Relaxed structures from a DFT study of these cases:
- an inhibitor layer of acetylacetone (enol) (bound by Hacac + OH* → C5H7O2* + H2O) on amorphous TiO2 with 4.1 OH per nm²
- a full inhibitor layer of acetylacetone (enol) (bound by Hacac + OH* → C5H7O2* + H2O) on amorphous TiO2 with 4.1 OH per nm²

They can include metastable forms and reference structures, such as a clean host or a free molecule. Learned potentials proposed many of the starting structures, and made any amorphous part.

A slab (C10H18O77Ti36), relaxed in r2SCAN+rVV10 with the first 47 atoms held:
141
Lattice="13 0 0 -6.5 11.2583 0 0 0 30" pbc="T T F"
O 7.145 3.862 6
O -3.152 5.491 6.403
O 4.19 3.112 6.476
O 3.922 0.177 6.751
Ti 8.773 4.061 6.781
O -2.293 8.465 6.923
O 9.6 2.466 7.042
Ti 5.65 3.967 7.07
Ti -2.344 6.75 7.475
Ti 3.905 1.723 7.724
O 5.365 5.664 7.66
Ti -2.189 10.043 7.885
O -0.652 6.258 7.987
Ti 9.406 1.253 8.396
O 8.118 4.448 8.43
O 4.618 8.38 8.356
O 4.009 11.092 8.418
O 5.609 2.754 8.466
O 7.615 0.843 8.588
O 2.293 1.978 8.579
O -0.467 9.516 8.633
O -3.709 9.711 8.83
Ti 5.281 6.845 9.042
O 4.681 0.531 9.054
O -3.212 6.684 9.059
O 7.301 7.459 9.077
O 1.489 4.777 9.332
O 6.505 10.214 9.357
Ti 4.756 9.804 9.48
Ti 6.247 1.338 9.596
Ti 8.244 5.801 9.605
Ti 0.101 5.889 9.558
Ti -5.105 9.102 9.731
O 9.809 2.031 9.945
O 3.756 6.204 9.909
Ti 1.299 1.832 10.098
Ti 0.307 9.35 10.187
O 2.165 9.78 10.227
O -0.526 1.768 10.281
O 6.402 5.481 10.282
O 0.693 7.411 10.531
Ti 2.87 4.807 10.566
O -1.097 5.112 10.661
O 4.293 3.589 10.766
O 5.373 8.192 10.752
O -0.17 11.157 10.923
O 1.778 0.325 10.963
O 6.778 2.566 11.093
Ti 10.99 1.433 11.198
O 8.902 5.033 11.155
O -1.405 8.992 11.247
O 1.802 3.085 11.343
O 4.38 10.743 11.259
Ti 5.803 4.261 11.444
O -4.401 8.779 11.44
Ti -2.453 4.957 11.836
Ti 2.678 10.112 11.945
O 1.944 5.522 12.101
O 8.777 0.71 12.176
O 10.704 3.062 12.16
O 4.658 5.589 12.313
Ti 1.505 7.304 12.304
O 3.116 8.139 12.336
Ti -2.835 8.587 12.329
Ti 5.08 7.508 12.37
O 0.928 9.338 12.401
O -2.46 6.77 12.516
Ti -0.747 10.384 12.638
Ti 2.161 0.102 12.741
Ti 7.458 1.812 12.677
O -2.695 10.612 12.753
O 6.793 6.986 12.991
O 11.933 1.201 13.108
Ti 1.879 3.416 13.212
O 6.285 3.935 13.347
O 5.516 9.066 13.334
O 6.266 0.709 13.485
O 2.205 1.674 13.588
O -5.543 10.386 13.699
O -2.192 4.774 13.794
Ti -1.452 3.025 13.888
O 0.535 6.881 13.914
O -1.168 9.039 13.885
Ti 5.45 10.825 13.932
O 0.274 3.674 13.979
H 0.305 5.945 14.031
Ti 7.29 8.374 14.015
O 3.517 10.493 14.023
O 8.349 2.635 14.115
O -3.808 8.178 14.06
O 3.236 4.088 14.23
Ti 4.755 5.042 14.154
Ti -2.946 6.462 14.415
O 4.432 6.838 14.464
H 7.119 0.368 14.935
Ti 7.432 4.211 15.045
O 8.53 5.606 15.006
O 1.373 9.012 15.19
Ti -0.336 8.222 15.317
O 10.763 2.446 15.386
O 7.868 0.373 15.566
O -1.698 6.922 15.565
O 6.578 8.119 15.643
Ti 2.716 10.073 15.615
O 5.864 4.881 15.661
O 5.739 11.046 15.719
Ti 9.029 1.915 15.78
H 6.135 10.269 16.146
Ti 4.894 7.426 16.177
O 3.908 8.881 16.449
O 8.086 3.216 16.531
O -0.945 9.695 16.474
H 2.527 3.469 16.655
O 3.487 6.043 16.722
O 9.815 0.387 16.821
H 10.79 0.381 16.818
H 5.529 0.935 16.982
O 0.423 7.487 17.103
H 1.425 4.69 17.264
C 2.342 4.146 17.496
C -0.327 10.224 17.465
C 3.487 5.101 17.575
C 5.703 0.327 17.869
O 5.667 6.892 17.905
C 0.908 8.184 18.038
C 0.674 9.57 18.177
H 4.748 0.227 18.391
H 2.226 3.557 18.404
H 6.416 0.824 18.524
C 4.504 4.94 18.526
C 5.549 5.847 18.643
H 2.805 7.63 18.786
H 1.131 10.085 19.01
H 7.552 5.407 19.117
H 1.537 6.432 19.084
C 1.755 7.497 19.065
H 4.462 4.1 19.204
C 6.632 5.657 19.653
H 1.613 7.931 20.054
H 6.813 6.593 20.183
H 6.404 4.861 20.358
